Relaxed structures: amorphous Ta68Ga23Ba9 oxide

A learned potential made each cell by melting and quenching, and DFT then relaxed it at 0 K.

A cell of the glass, with its volume free (Ba3Ga7O66Ta21), relaxed in r2SCAN+rVV10:
97
Lattice="11.2113 0 0 0 11.2113 0 0 0 11.2113" pbc="T T T"
O 7.746 0.955 0.422
Ba 5.663 3.322 0.846
Ta 2.591 5.322 0.771
O 9.466 5.674 0.765
Ta 9.741 1.467 1.244
Ga 7.737 6.09 1.222
O 1.037 4.646 1.273
Ba 9.522 8.635 1.285
O 6.876 9.475 1.428
O 5.331 0.931 1.842
O 0.256 1.118 1.805
O 0.764 9.518 1.86
Ta 6.996 11.147 1.924
O 9.058 2.798 2.207
O 3.747 4.954 2.344
O 6.65 5.101 2.302
O 2.316 7.068 2.307
O 8.937 0.052 2.508
O 8.31 6.881 2.909
O 3.002 1.772 3.211
Ba 10.537 4.706 3.239
O 10.951 7.383 3.181
Ga 1.302 1.044 3.315
Ta 1.216 8.557 3.279
Ta 3.645 6.382 3.587
O 5.365 7.016 3.627
O 4.383 10.385 3.597
Ta 4.655 1.115 3.664
O 6.814 0.131 3.91
Ta 7.048 6.02 4.048
O 5.731 2.592 4.146
O 8.999 9.218 4.11
O 0.31 2.349 4.211
O 1.687 10.577 4.165
O 2.99 8.161 4.432
O 7.934 4.444 4.569
Ta 8.586 10.906 4.658
Ga 9.845 7.674 4.786
O 3.306 5.402 5.148
O 0.262 8.775 5.149
O 10.406 0.043 5.178
Ga 7.24 2.894 5.209
O 8.735 1.779 5.269
Ta 3.862 9.686 5.268
O 8.049 7.129 5.405
O 4.261 0.634 5.648
O 10.565 6.189 5.63
Ta 10.685 2.073 5.895
O 5.947 5.743 5.904
O 5.399 9.223 6.134
Ta 0.798 10.415 6.089
O 1.093 1.081 6.374
O 10.824 3.836 6.427
O 7.966 10.291 6.381
O 2.558 9.92 6.641
O 6.369 2.541 6.846
Ta 4.294 5.436 6.835
O 3.916 3.49 7.056
Ga 7.597 6.363 7.087
O 3.574 7.16 7.181
Ta 4.746 1.502 7.304
O 8.065 4.519 7.338
Ta 10.634 5.6 7.447
Ta 6.74 9.628 7.629
O 11.025 10.05 7.702
O 10.249 1.618 7.842
O 0.953 6.55 8.046
O 9.266 6.705 7.974
O 5.571 11.156 7.952
O 6.728 7.774 8.075
O 5.821 5.376 8.41
O 3.322 1.467 8.48
Ta 7.036 3.557 8.596
O 3.28 5.253 8.639
O 1.377 3.182 8.839
Ta 2.545 7.309 8.904
O 7.932 1.998 9.018
O 10.36 4.303 9.014
Ta 3.224 3.365 9.078
O 5.257 2.878 9.219
O 1.928 9.066 9.232
O 7.628 10.101 9.214
Ta 11.073 2.159 9.385
Ta 0.366 10.144 9.494
O 4.367 7.863 9.593
O 1.091 0.752 9.788
Ga 8.237 0.435 9.868
Ta 5.731 6.65 9.931
O 7.561 4.408 10.274
O 10.6 8.92 10.322
O 10.011 0.386 10.384
Ga 9.44 4.563 10.574
O 2.138 6.579 10.622
O 10.128 2.82 11.005
O 3.124 3.706 10.959
O 7.149 7.171 11.059
O 4.773 5.696 11.15

A cell of the glass, with its volume free (Ba3Ga7O66Ta21), relaxed in r2SCAN+rVV10:
97
Lattice="11.1175 0 0 0 11.1175 0 0 0 11.1175" pbc="T T T"
O 10.017 5.542 0.142
O 1.487 1.221 0.351
O 4.475 5.539 0.531
O 10.242 10.587 0.748
Ba 5.768 10.627 0.815
O 4.388 1.874 0.959
Ta 10.139 3.838 0.976
Ta 2.743 5.265 1.01
O 7.223 6.106 0.981
O 0.235 7.81 1.046
O 8.511 8.541 1.518
Ga 0.177 0.69 1.593
O 0.815 4.275 1.616
O 10.185 2.156 1.933
O 6.084 4.075 1.908
O 2.698 6.878 2.324
O 1.296 9.996 2.279
O 6.525 1.469 2.625
Ta 5.035 2.614 2.639
O 3.235 3.852 2.612
O 8.977 4.567 2.639
O 3.99 9.5 2.61
Ta 0.792 8.117 2.743
Ta 7.135 5.766 2.824
Ga 1.511 3.152 2.999
O 5.581 6.939 3.013
O 6.811 9.824 2.969
O 1.266 1.312 3.112
Ga 2.583 10.949 3.116
O 3.924 1.089 3.344
O 0.174 6.349 3.415
Ta 3.999 7.905 3.467
Ta 8.457 8.966 3.453
O 10.394 8.746 3.621
O 8.464 6.806 3.714
O 8.924 10.78 3.936
Ga 7.133 0.327 3.99
O 0.246 3.763 4.24
Ta 10.111 5.157 4.177
O 2.159 8.258 4.343
O 6.561 4.765 4.381
O 5.228 2.623 4.676
O 2.845 10.683 4.983
O 7.693 1.663 5.221
O 7.661 8.709 5.235
O 5.706 10.82 5.229
Ba 10.466 1.377 5.32
O 4.66 8.288 5.277
Ta 4.072 1.124 5.388
O 8.887 4.035 5.425
Ta 7.133 3.396 5.555
O 2.537 2.107 5.801
O 10.516 5.95 6.003
Ta 1.944 9.271 6.1
Ta 6.105 9.162 6.22
O 0.239 9.835 6.209
O 2.004 7.599 7.029
O 4.904 1.312 7.05
O 0.363 3.168 7.161
O 4.041 3.954 7.168
Ga 2.272 3.18 7.331
O 6.771 7.597 7.33
Ba 9.458 8.196 7.312
O 7.562 10.316 7.317
O 6.7 3.493 7.399
O 2.774 10.228 7.532
Ta 10.924 4.954 7.554
O 1.827 4.921 8.034
O 5.18 9.365 7.981
Ta 5.062 2.865 8.222
O 8.778 1.764 8.306
O 9.278 4.652 8.321
Ta 7.554 0.434 8.708
O 0.135 6.515 8.692
Ta 2.351 6.689 8.698
O 4.17 6.794 8.663
O 3.045 2.193 8.798
Ta 6.081 7.667 9.111
Ta 3.595 9.636 9.195
O 6.002 1.208 9.265
Ga 8.997 3.229 9.417
O 2.162 8.497 9.548
O 6.502 5.877 9.581
O 7.561 8.461 9.91
O 10.229 8.462 9.888
O 5.162 3.539 10.008
O 4.883 8.685 10.334
O 3.606 11.11 10.294
O 8.111 10.883 10.36
O 10.476 2.977 10.454
Ga 11.054 6.862 10.587
Ta 2.989 1.9 10.72
O 1.852 6.193 10.663
O 7.88 3.606 10.87
O 2.644 3.708 11.024
Ta 6.314 4.72 11.054
Ta 9.134 9.354 11.079

A cell of the glass, with its volume free (Ba2Ga8O69Ta22), relaxed in r2SCAN+rVV10:
101
Lattice="11.4073 0 0 0 11.4073 0 0 0 11.4073" pbc="T T T"
O 9.436 7.263 0.055
O 6.693 8.991 0.356
Ga 1.321 1.191 0.619
Ta 8.508 8.936 0.605
O 6.834 2.346 0.957
Ta 9.211 5.442 0.986
O 1.864 4.981 1.14
O 9.668 10.255 1.142
Ba 9.289 1.274 1.525
Ta 3.585 10.418 1.532
O 0.461 2.45 1.633
O 1.786 11.114 1.587
O 4.501 0.785 1.653
O 9.659 3.805 1.812
O 7.668 5.843 1.937
O 4.753 3.668 2.114
Ta 0.244 4.269 2.142
O 2.77 8.706 2.115
O 10.716 6.07 2.185
Ga 3.35 4.771 2.262
Ta 5.58 2.021 2.44
Ba 0.151 8.785 2.391
O 8.594 8.212 2.459
O 4.786 9.858 2.931
O 3.677 6.353 2.999
O 1.955 4.104 3.347
O 7.197 1.099 3.365
Ta 4.073 8.101 3.471
Ta 7.687 6.983 3.575
O 5.938 7.506 3.677
O 11.103 4.079 4.064
O 4.82 1.905 4.2
O 9.814 0.3 4.298
O 8.407 5.297 4.358
O 10.587 9.132 4.766
Ta 8.112 0.901 5.02
O 8.86 2.592 5.141
O 3.205 8.319 5.082
Ta 1.664 3.868 5.239
O 8.282 7.821 5.166
O 1.505 2.024 5.438
Ta 9.632 4.328 5.381
O 3.486 3.677 5.601
O 1.323 10.732 5.555
Ga 10.828 10.876 5.62
Ta 4.945 2.27 6.032
O 10.176 6.186 6.037
O 6.554 1.247 6.142
O 6.099 3.873 6.079
O 1.946 5.724 6.067
Ta 9.882 8.106 6.164
O 4.865 6.414 6.36
O 8.51 10.869 6.392
O 0.033 4.035 6.494
Ga 3.16 7.107 6.474
O 3.724 0.914 6.704
Ta 1.856 0.637 6.754
O 0.392 7.704 6.839
O 11.23 0.966 7.06
O 8.706 4.189 7.106
Ga 0.365 5.798 7.112
O 10.704 9.796 7.276
Ta 5.312 4.937 7.411
O 8.82 8.319 7.802
O 4.402 3.264 7.904
O 2.661 7.993 8.079
Ta 0.966 8.998 8.171
Ta 8.538 10.297 8.258
O 1.652 10.745 8.303
O 1.764 1.928 8.524
O 6.704 5.111 8.736
O 4.034 5.798 8.7
O 6.808 10.5 8.689
Ta 11.069 1.473 8.934
Ta 8.688 4.265 8.944
O 0.713 5.743 8.879
O 9.498 0.395 8.972
O 9.497 5.943 9.013
O 10.276 3.147 9.173
O 7.643 2.581 9.427
O 5.134 8.563 9.357
O 4.843 1.159 9.524
Ta 3.384 2.457 9.566
Ga 9.694 7.674 9.55
O 0.025 8.421 9.639
Ta 3.986 7.234 9.857
O 2.504 4.102 10.081
O 8.85 9.297 10.055
Ga 5.874 9.983 10.351
Ta 6.359 1.802 10.522
O 5.112 3.417 10.583
Ga 6.132 4.964 10.626
Ta 1.321 5.426 10.585
O 0.101 0.945 10.671
O 2.292 7.083 10.805
O 8.005 4.783 10.919
O 6.841 0.084 11.059
O 2.807 1.7 11.143
O 5.094 6.354 11.125
O 4.149 10.061 11.244
O 11.074 4.864 11.393

A cell of the glass, with its volume free (Ba3Ga7O66Ta21), relaxed in r2SCAN+rVV10:
97
Lattice="11.141 0 0 0 11.141 0 0 0 11.141" pbc="T T T"
Ga 6.952 9.427 0.089
O 7.051 0.13 0.401
O 4.08 1.438 0.43
O 7.211 5.766 0.466
O 8.326 2.184 0.631
Ta 1.592 7.446 0.704
Ga 5.628 6.646 1.027
O 1.175 9.396 1.09
O 10.756 3.679 1.269
O 0.267 6.365 1.41
O 6.322 8.317 1.493
O 9.939 11.065 1.54
O 2.958 7.232 1.923
Ta 8.228 0.741 1.996
Ta 4.755 1.108 2.165
O 4.825 10.437 2.341
O 2.34 4.496 2.434
O 5.119 5.582 2.443
O 6.437 1.807 2.519
Ta 0.167 10.181 2.517
Ba 7.71 4.229 2.638
Ta 0.482 4.692 2.565
O 7.624 10.389 2.911
O 1.541 0.224 2.988
Ga 6.142 9.322 3.042
O 0.18 8.464 3.278
O 8.979 1.883 3.383
O 9.918 5.782 3.41
Ta 3.476 5.884 3.409
O 3.613 1.656 3.506
O 11.131 3.382 3.851
O 1.391 6.128 4.076
O 3.964 7.55 4.18
O 10.407 10.952 4.244
Ta 10.886 6.949 4.435
Ta 2.451 0.513 4.719
Ta 10.356 1.854 4.733
O 6.147 8.682 4.721
O 3.721 10.27 4.793
O 3.849 5.046 5.055
O 7.375 4.521 5.161
O 9.833 8.443 5.185
O 1.158 1.852 5.469
Ta 4.391 8.676 5.649
O 1.304 10.396 5.668
O 9.379 2.864 5.985
Ta 10.607 9.915 6.114
O 3.551 1.364 6.214
O 10.463 6.14 6.181
O 6.389 1.824 6.291
Ba 7.714 7.338 6.363
O 2.715 7.949 6.36
O 10.114 0.653 6.467
Ta 7.297 3.573 6.696
Ga 4.029 4.992 6.863
O 5.187 10.3 6.911
O 5.296 7.647 7.038
Ta 5.122 0.907 7.317
Ga 2.187 2.134 7.327
O 5.652 4.23 7.317
O 9.101 9.596 7.331
O 0.461 8.782 7.453
O 2.668 3.892 7.583
O 10.862 3.785 7.831
O 8.371 4.942 7.76
Ta 10.192 2.056 7.851
Ta 10.296 5.666 8.003
O 8.233 2.207 8.094
Ta 1.934 7.778 8.113
O 0.813 1.311 8.225
O 3.524 6.205 8.306
O 1.007 6.014 8.446
O 3.589 1.408 8.621
O 9.527 7.277 8.659
O 3.452 8.867 8.705
O 6.635 6.52 8.986
Ta 5.047 7.76 9.042
O 5.998 1.301 9.152
Ta 9.428 9.288 9.246
O 8.431 11.007 9.388
Ta 2.557 4.709 9.518
O 6 9.221 9.665
O 9.897 2.034 9.828
O 10.9 10.107 9.77
Ta 7.729 5.256 9.868
Ta 7.853 1.516 10.001
Ga 4.581 2.221 9.993
O 7.083 3.55 9.95
O 9.694 4.985 9.995
O 1.507 8.109 10.002
O 1.297 3.439 10.055
O 4.174 3.965 10.083
Ba 2.057 10.873 10.142
Ga 10.697 3.508 10.625
O 4.619 7.03 10.719
O 8.563 8.703 10.821
O 2.247 5.871 10.894

A cell of the glass, with its volume free (Ba3Ga7O66Ta21), relaxed in r2SCAN+rVV10:
97
Lattice="11.222 0 0 0 11.222 0 0 0 11.222" pbc="T T T"
Ta 4.558 2.032 0.051
O 11.196 8.12 0.163
O 2.673 9.445 0.243
O 0.083 10.667 0.212
O 6.418 6.274 0.375
O 7.964 8.702 0.528
Ga 4.886 5.259 0.566
Ta 7.545 1.918 0.833
O 3.155 2.951 0.809
Ta 9.734 9.31 0.814
O 5.44 8.929 0.852
O 4.612 0.2 0.964
Ba 1.398 5.198 1.019
O 8.292 3.693 1.282
Ga 8.035 5.57 1.395
O 5.751 2.604 1.457
O 0.221 2.971 1.784
O 7.095 0.309 1.857
Ba 1.767 0.828 1.852
O 9.626 7.906 2.122
O 4.147 5.548 2.197
Ta 5.725 10.147 2.309
O 9.636 10.473 2.316
O 9.812 5.338 2.499
Ta 9.892 3.361 2.643
O 8.852 1.743 2.708
O 6.964 5.676 2.915
O 0.991 7.061 3.198
O 4.317 9.986 3.383
Ta 10.433 6.976 3.523
O 7.168 9.767 3.549
Ta 8.393 0.057 3.612
Ta 5.271 5.577 3.715
O 2.217 0.11 4.349
O 6.901 1.135 4.45
O 10.335 3.323 4.415
O 5.303 3.76 4.428
O 5.167 7.154 4.575
O 3.195 5.479 4.837
Ba 2.833 8.227 4.78
O 9.956 8.277 4.864
O 9.464 0.303 5.147
O 10.117 5.845 5.111
O 2.373 2.909 5.278
Ta 6.271 2.545 5.464
O 7.792 3.575 5.537
Ta 2.555 1.118 5.78
Ga 9.494 4.201 5.891
O 4.607 1.305 5.999
Ta 2.808 4.529 6.313
Ga 10.28 1.095 6.59
Ta 9.937 7.279 6.555
O 0.889 0.781 6.734
O 0.567 7.569 6.675
O 0.9 4.762 6.923
O 4.503 4.038 7.043
O 10.296 2.915 7.057
O 8.97 5.624 7.159
O 8.791 8.722 7.248
O 6.781 10.961 7.414
O 3.215 0.128 7.487
O 6.392 2.331 7.479
O 2.892 6.259 7.512
Ta 5.183 0.706 7.894
O 2.138 2.7 8.037
O 9.469 0.394 8.151
Ga 1.005 6.506 8.185
Ta 8.236 10.096 8.355
Ta 0.37 3.592 8.476
Ta 5.672 3.842 8.688
O 10.383 6.877 8.662
Ta 1.987 0.916 8.839
O 5.171 5.733 8.756
O 7.425 4.377 8.994
O 1.003 10.468 8.986
O 4.516 2.151 9.081
Ta 3.721 6.789 9.222
O 7.572 7.114 9.193
Ta 8.925 5.644 9.282
O 1.924 7.824 9.313
O 4.802 10.825 9.34
O 0.281 1.786 9.437
O 10.048 4.093 9.448
O 1.255 5.021 9.422
O 6.957 9.643 9.628
O 4.795 8.244 9.75
Ga 10.226 0.493 10.028
O 9.453 9.926 10.007
Ta 1.162 9.237 10.448
O 2.766 0.878 10.492
O 6.547 1.687 10.483
O 5.119 3.925 10.554
Ta 6.682 7.974 10.57
O 3.434 6.028 10.874
Ga 4.348 10.001 10.888
O 9.031 5.999 11.123
O 9.111 1.316 11.182

A cell of the glass, with its volume free (Ba3Ga7O66Ta21), relaxed in r2SCAN+rVV10:
97
Lattice="11.05 0 0 0 11.05 0 0 0 11.05" pbc="T T T"
Ta 1.656 2.589 0.025
Ta 1.631 5.879 0.037
O 0.325 1.27 0.113
O 3.08 1.31 0.083
Ga 5.692 4.151 0.082
O 10.778 9.855 0.103
Ta 9.558 0.356 0.219
O 0.376 7.175 0.199
O 3.225 7.163 0.169
O 8.664 7.069 0.578
O 5.635 2.423 0.729
Ga 10.038 8.319 0.781
Ta 4.834 7.095 1.086
O 8.621 9.853 1.339
O 5.105 5.242 1.409
Ba 2.455 9.989 1.528
O 5.345 8.876 1.65
O 6.262 0.246 1.732
O 1.73 2.878 1.801
O 9.274 4.754 1.753
O 9.448 1.317 1.913
O 1.958 5.569 1.938
Ta 7.026 9.511 2.34
Ga 5.266 1.652 2.454
O 10.118 7.821 2.576
Ta 8.829 6.322 2.77
O 7.342 7.583 2.778
O 3.634 0.96 2.885
O 3.923 7.134 2.86
Ga 2.226 2.055 3.368
Ta 2.871 5.776 3.623
O 0.708 1.051 3.671
Ta 9.803 1.622 3.702
O 5.568 2.922 3.729
O 0.954 9.442 3.69
O 2.705 3.717 4.127
Ga 0.24 7.799 4.117
O 7.134 9.989 4.083
O 8.005 5.42 4.239
O 10.299 6.144 4.171
O 7.997 1.499 4.274
O 9.983 3.389 4.277
O 1.786 6.801 4.689
O 4.374 5.381 4.812
O 9.83 11.004 4.779
Ta 4.456 3.411 5.112
O 2.561 10.635 5.208
Ta 0.679 10.605 5.311
Ta 9.577 4.849 5.509
O 4.687 9.075 5.583
Ta 7.898 0.119 5.665
O 3.788 1.759 5.654
Ba 6.235 7.076 5.658
O 10.863 8.642 5.782
Ta 4.306 10.819 5.966
O 6.104 0.466 6.124
O 0.716 1.639 6.06
O 0.175 4.449 6.383
O 8.269 9.383 6.469
O 5.548 3.757 6.647
O 9.239 6.548 6.593
O 8.287 4.034 6.668
O 8.721 1.092 6.968
O 2.768 3.922 7.208
O 0.779 10.462 7.209
Ta 1.003 2.927 7.277
Ba 2.379 8.108 7.332
Ta 9.558 8.232 7.263
O 4.255 6.333 7.7
O 3.791 10.548 7.73
Ta 6.847 4.03 7.943
O 7.038 5.884 8.25
O 10.638 2.886 8.463
O 10.953 8.402 8.528
Ga 9.158 1.781 8.606
Ta 3.494 4.96 8.601
O 2.073 1.888 8.806
O 7.478 2.569 8.869
O 8.361 8.136 8.895
Ga 0.347 10.148 9.05
O 1.98 6.054 9.116
O 5.049 1.468 9.188
O 9.924 0.209 9.279
Ta 3.312 0.489 9.344
O 5.199 4.244 9.326
O 9.393 5.463 9.558
O 2.072 10.12 9.736
Ta 7.799 6.672 9.891
O 7.715 0.242 10.461
O 2.85 4.182 10.502
O 4.685 10.455 10.561
Ta 5.951 0.768 10.699
O 9.205 2.393 10.661
O 6.081 7.106 10.654
O 7.433 4.695 10.801
Ta 9.389 4.22 10.97
O 0.34 4.289 10.975
